Relaxed structures from a DFT study of the gas-phase ligand exchange NbBr5 + AlH(CH3)2 → NbHBr4 + Al(CH3)2Br

They can include metastable forms and fragments. Learned potentials proposed many of the starting structures.

The products' complex (1 Al, 5 Br, 2 C, 7 H and 1 Nb atoms, singlet), relaxed in ωB97X-D3(BJ):
16
pbc="F F F"
Nb -1.167 1.961 1.38
Br -0.496 4.234 1.096
Br -1.061 -0.709 1.482
Br -3.395 1.662 0.439
Br -1.302 1.94 3.763
Br -0.373 1.535 -1.17
Al 0.295 -0.727 -0.56
C -0.565 -1.951 -1.796
H -1.642 -1.738 -1.891
H -0.458 -2.998 -1.464
H -0.12 -1.881 -2.804
C 2.162 -0.698 -0.029
H 2.458 -1.658 0.426
H 2.816 -0.533 -0.903
H 2.379 0.098 0.702
H 0.469 1.464 1.331

The reactants' complex (1 Al, 5 Br, 2 C, 7 H and 1 Nb atoms, singlet), relaxed in ωB97X-D3(BJ):
16
pbc="F F F"
Nb -1.864 -1.779 1.337
Br -1.743 0.449 0.12
Br -2.163 -3.902 2.479
Br -4.155 -1.202 1.771
Br -0.156 -1.056 2.799
Br -1.209 -2.861 -0.683
Al 0.845 1.113 -0.057
C 1.671 -0.575 -0.629
H 2.747 -0.397 -0.811
H 1.25 -0.946 -1.578
H 1.611 -1.391 0.11
C 0.582 2.536 -1.38
H 1.54 3.04 -1.6
H 0.198 2.148 -2.338
H -0.115 3.316 -1.03
H 0.96 1.507 1.492
